Relaxed structures: Pnma HfSi(210) on F-43m BN(100)

1 cell of HfSi(210) on 8 of BN(100), with [001] along [01-1]; the film is strained by +0.4% and −2.1% in the plane and +0.6% along its normal. The learned potential PET-MAD placed the film on the substrate, for up to three pairs of terminations. DFT then relaxed up to 6 Å on each side of the interface, with the rest of the substrate held and the rest of the film rigid, and the same atoms of each slab alone.

The interface (64 B, 20 Hf, 64 N and 20 Si atoms), relaxed in r2SCAN+rVV10:
168
Lattice="0 5.1061 0 -10.2122 0 0 0 0 40.32" pbc="T T F"
B -5.109 0.002 7.12
B -0.003 0.002 7.12
B -7.662 2.555 7.12
B -2.556 2.555 7.12
N -7.66 1.286 7.501
N -5.107 1.27 7.504
N -2.554 1.286 7.501
N -0.001 1.27 7.504
N -7.661 3.823 7.504
N -5.107 3.839 7.501
N -2.554 3.823 7.504
N -0.001 3.839 7.501
B -8.936 1.277 8.408
B -6.382 1.277 8.408
B -3.83 1.277 8.408
B -1.276 1.277 8.408
B -8.935 3.831 8.408
B -6.383 3.83 8.408
B -3.829 3.831 8.408
B -1.277 3.83 8.408
N -8.923 0 9.316
N -6.395 0 9.315
N -3.817 0 9.316
N -1.289 0 9.315
N -8.948 2.553 9.315
N -6.37 2.553 9.316
N -3.842 2.553 9.315
N -1.264 2.553 9.316
B -7.658 0.001 10.222
B -5.106 0 10.222
B -2.552 0.001 10.222
B 0 0 10.222
B -7.659 2.553 10.222
B -5.105 2.554 10.222
B -2.553 2.553 10.222
B 0.001 2.554 10.222
N -7.659 1.276 11.112
N -5.106 1.276 11.112
N -2.553 1.276 11.112
N 0 1.276 11.112
N -7.659 3.83 11.112
N -5.106 3.83 11.112
N -2.553 3.83 11.112
N 0 3.83 11.112
B -8.936 1.276 12.015
B -6.383 1.276 12.015
B -3.83 1.276 12.015
B -1.276 1.276 12.015
B -8.936 3.83 12.015
B -6.383 3.83 12.015
B -3.83 3.83 12.015
B -1.276 3.83 12.015
N -8.936 0 12.917
N -6.383 0 12.917
N -3.83 0 12.917
N -1.276 0 12.917
N -8.936 2.553 12.917
N -6.383 2.553 12.917
N -3.83 2.553 12.917
N -1.276 2.553 12.917
B -7.659 0 13.82
B -5.106 0 13.82
B -2.553 0 13.82
B 0 0 13.82
B -7.659 2.553 13.82
B -5.106 2.553 13.82
B -2.553 2.553 13.82
B 0 2.553 13.82
N -7.659 1.276 14.722
N -5.106 1.276 14.722
N -2.553 1.276 14.722
N 0 1.276 14.722
N -7.659 3.83 14.722
N -5.106 3.83 14.722
N -2.553 3.83 14.722
N 0 3.83 14.722
B -8.936 1.276 15.625
B -6.383 1.276 15.625
B -3.83 1.276 15.625
B -1.276 1.276 15.625
B -8.936 3.83 15.625
B -6.383 3.83 15.625
B -3.83 3.83 15.625
B -1.276 3.83 15.625
N -8.936 0 16.528
N -6.383 0 16.528
N -3.83 0 16.528
N -1.276 0 16.528
N -8.936 2.553 16.528
N -6.383 2.553 16.528
N -3.83 2.553 16.528
N -1.276 2.553 16.528
B -7.659 0.001 17.43
B -5.107 0.002 17.429
B -2.553 0.001 17.43
B -0.001 0 17.428
B -7.657 2.553 17.427
B -5.109 2.554 17.433
B -2.551 2.555 17.429
B -0.002 2.554 17.433
N -7.66 1.279 18.327
N -5.111 1.271 18.332
N -2.554 1.281 18.331
N -0.007 1.263 18.334
N -7.662 3.826 18.329
N -5.112 3.845 18.334
N -2.554 3.83 18.329
N -0.005 3.838 18.331
B -8.932 1.271 19.227
B -6.389 1.273 19.241
B -3.832 1.286 19.232
B -1.285 1.269 19.244
B -8.938 3.821 19.233
B -6.392 3.838 19.242
B -3.826 3.835 19.228
B -1.281 3.833 19.242
N -3.79 0.015 20.125
N -8.956 2.538 20.12
N -6.363 2.551 20.112
N -3.848 2.568 20.121
N -1.258 2.555 20.113
N -8.897 5.092 20.125
N -6.402 0.015 20.179
N -1.296 5.091 20.179
B -7.67 0.003 20.935
B -0.005 2.545 20.859
B -5.11 2.56 20.859
B -2.564 5.104 20.935
Hf -2.498 2.481 21.935
Hf -7.605 2.625 21.934
Hf -10.068 0.151 21.953
Hf -4.962 4.955 21.952
Si -5.078 2.325 22.817
Si -10.184 2.781 22.817
Si -7.508 0.04 22.997
Si -2.401 5.067 22.997
Si -9.077 1.819 24.572
Si -3.971 3.286 24.574
Hf -6.485 1.858 24.934
Hf -1.378 3.245 24.935
Hf -3.479 0.736 25.311
Hf -8.586 4.369 25.31
Si -0.751 0.616 25.459
Si -5.858 4.487 25.459
Si -1.701 1.974 27.222
Si -6.834 3.13 27.217
Hf -9.23 1.916 27.378
Hf -4.125 3.188 27.377
Hf -6.191 0.635 27.902
Hf -1.083 4.468 27.903
Si -3.51 0.576 28.058
Si -8.587 4.527 28.064
Si -4.449 1.994 29.734
Si -9.553 3.111 29.733
Hf -1.758 1.897 29.929
Hf -6.861 3.2 29.93
Hf -8.901 0.635 30.465
Hf -3.792 4.468 30.466
Si -6.206 0.603 30.585
Si -1.1 4.495 30.584
Hf -4.449 1.929 32.374
Hf -9.554 3.169 32.374
Si -7.163 1.94 32.497
Si -2.056 3.158 32.495
Hf -1.381 0.648 32.874
Hf -6.488 4.452 32.876
Si -8.955 0.541 33.281
Si -3.848 4.559 33.283

The strained slab of Pnma HfSi(210) alone (20 Hf and 20 Si atoms), relaxed in r2SCAN+rVV10:
40
Lattice="0 5.1061 0 -10.2122 0 0 0 0 25.6" pbc="T T F"
Si -6.564 2.037 7.153
Si -1.458 3.089 7.154
Hf -3.93 1.916 7.564
Hf -9.036 3.21 7.563
Si -8.36 0.613 7.915
Si -3.254 4.513 7.916
Hf -0.849 0.625 8.058
Hf -5.955 4.501 8.057
Si -9.342 1.951 9.838
Si -4.236 3.175 9.839
Hf -6.654 1.934 9.976
Hf -1.547 3.191 9.977
Hf -3.601 0.659 10.503
Hf -8.709 4.468 10.503
Si -0.909 0.558 10.7
Si -6.015 4.566 10.7
Si -1.879 1.985 12.382
Si -7.012 3.141 12.376
Hf -9.409 1.927 12.538
Hf -4.303 3.198 12.536
Hf -6.37 0.646 13.061
Hf -1.26 4.479 13.063
Si -3.688 0.587 13.218
Si -8.765 4.537 13.224
Si -4.627 2.005 14.893
Si -9.731 3.122 14.892
Hf -1.936 1.908 15.089
Hf -7.039 3.211 15.09
Hf -9.079 0.646 15.625
Hf -3.97 4.479 15.626
Si -6.384 0.613 15.745
Si -1.278 4.506 15.744
Hf -4.627 1.94 17.533
Hf -9.732 3.18 17.533
Si -7.341 1.951 17.656
Si -2.234 3.169 17.655
Hf -1.559 0.659 18.033
Hf -6.666 4.463 18.035
Si -9.133 0.552 18.44
Si -4.026 4.57 18.442

The interface (64 B, 20 Hf, 64 N and 20 Si atoms), relaxed in r2SCAN+rVV10:
168
Lattice="0 5.1061 0 -10.2122 0 0 0 0 40.32" pbc="T T F"
N -7.662 1.281 6.867
N -2.555 1.281 6.867
N -5.109 3.834 6.867
N -0.002 3.834 6.867
B -8.655 1.277 7.82
B -6.669 1.278 7.82
B -3.549 1.277 7.82
B -1.563 1.278 7.82
B -9.222 3.831 7.82
B -6.102 3.83 7.82
B -4.116 3.831 7.82
B -0.996 3.83 7.82
N -8.936 0 8.646
N -6.384 0 8.646
N -3.83 0 8.646
N -1.278 0 8.646
N -8.937 2.553 8.646
N -6.383 2.553 8.646
N -3.831 2.553 8.646
N -1.277 2.553 8.646
B -5.106 0.021 9.569
B 0 0.021 9.569
B -5.106 2.533 9.57
B 0 2.533 9.57
B -7.659 2.574 9.569
B -2.553 2.574 9.569
B -7.659 5.086 9.57
B -2.553 5.086 9.57
N -7.66 1.277 10.45
N -5.107 1.276 10.46
N -2.554 1.277 10.45
N -0.001 1.276 10.46
N -7.66 3.829 10.46
N -5.107 3.83 10.45
N -2.554 3.829 10.46
N -0.001 3.83 10.45
B -8.936 1.276 11.36
B -6.383 1.276 11.36
B -3.83 1.276 11.36
B -1.276 1.276 11.36
B -8.936 3.83 11.36
B -6.383 3.83 11.36
B -3.83 3.83 11.36
B -1.276 3.83 11.36
N -8.936 0 12.262
N -6.383 0 12.262
N -3.83 0 12.262
N -1.276 0 12.262
N -8.936 2.553 12.262
N -6.383 2.553 12.262
N -3.83 2.553 12.262
N -1.276 2.553 12.262
B -7.659 0 13.165
B -5.106 0 13.165
B -2.553 0 13.165
B 0 0 13.165
B -7.659 2.553 13.165
B -5.106 2.553 13.165
B -2.553 2.553 13.165
B 0 2.553 13.165
N -7.659 1.276 14.068
N -5.106 1.276 14.068
N -2.553 1.276 14.068
N 0 1.276 14.068
N -7.659 3.83 14.068
N -5.106 3.83 14.068
N -2.553 3.83 14.068
N 0 3.83 14.068
B -8.936 1.276 14.97
B -6.383 1.276 14.97
B -3.83 1.276 14.97
B -1.276 1.276 14.97
B -8.936 3.83 14.97
B -6.383 3.83 14.97
B -3.83 3.83 14.97
B -1.276 3.83 14.97
N -8.936 0 15.873
N -6.383 0 15.873
N -3.83 0 15.873
N -1.276 0 15.873
N -8.936 2.553 15.873
N -6.383 2.553 15.873
N -3.83 2.553 15.873
N -1.276 2.553 15.873
B -7.659 0 16.776
B -5.106 0 16.776
B -2.553 0 16.776
B 0 0 16.776
B -7.659 2.553 16.776
B -5.106 2.553 16.776
B -2.553 2.553 16.776
B 0 2.553 16.776
N -10.21 1.274 17.682
N -7.659 1.291 17.68
N -5.103 1.279 17.682
N -2.554 1.262 17.68
N -10.211 3.825 17.674
N -7.661 3.835 17.674
N -5.105 3.834 17.673
N -2.555 3.825 17.673
B -1.279 1.244 18.578
B -8.931 1.297 18.592
B -6.384 1.307 18.578
B -3.825 1.254 18.593
B -8.936 3.838 18.578
B -6.383 3.844 18.566
B -3.83 3.819 18.577
B -1.278 3.814 18.566
N -6.383 0.033 19.445
N -1.278 2.519 19.444
N -8.944 0.021 19.473
N -3.838 2.531 19.473
N -8.92 2.591 19.524
N -6.386 2.598 19.5
N -3.815 5.066 19.523
N -1.279 5.061 19.501
B -5.117 -0.001 20.336
B -2.545 2.609 20.283
B -0.011 2.552 20.336
B -7.65 5.048 20.282
B -5.114 2.555 20.387
B -0.008 5.103 20.387
B -7.64 2.729 20.458
B -2.535 4.928 20.458
N -5.156 1.178 21.235
N -0.048 1.374 21.236
N -2.478 3.623 21.296
N -7.585 4.035 21.295
Si -1.407 0.757 22.293
Si -6.514 1.794 22.294
Hf -8.761 0.547 22.575
Hf -3.654 2.003 22.574
Hf -0.708 3.284 22.795
Hf -5.814 4.373 22.795
Si -8.3 3.15 23.274
Si -3.194 4.505 23.271
Si -4.144 0.747 24.921
Si -9.25 1.803 24.923
Hf -1.438 0.667 24.998
Hf -6.544 1.881 25
Hf -3.509 3.219 25.605
Hf -8.614 4.438 25.606
Si -0.83 3.268 25.68
Si -5.935 4.386 25.679
Si -6.912 0.696 27.432
Si -1.833 1.852 27.427
Hf -4.229 0.638 27.588
Hf -9.336 1.909 27.587
Hf -6.294 3.19 28.114
Hf -1.191 4.463 28.112
Si -3.586 3.248 28.275
Si -8.721 4.404 28.269
Si -9.66 0.716 29.944
Si -4.552 1.833 29.943
Hf -6.969 0.619 30.14
Hf -1.86 1.922 30.14
Hf -9.004 3.19 30.677
Hf -3.9 4.463 30.676
Si -6.311 3.217 30.795
Si -1.205 4.431 30.796
Hf -9.66 0.65 32.584
Hf -4.553 1.891 32.584
Si -2.162 0.662 32.707
Si -7.267 1.88 32.706
Hf -1.487 3.174 33.086
Hf -6.593 4.476 33.084
Si -9.06 3.281 33.493
Si -3.954 4.369 33.491
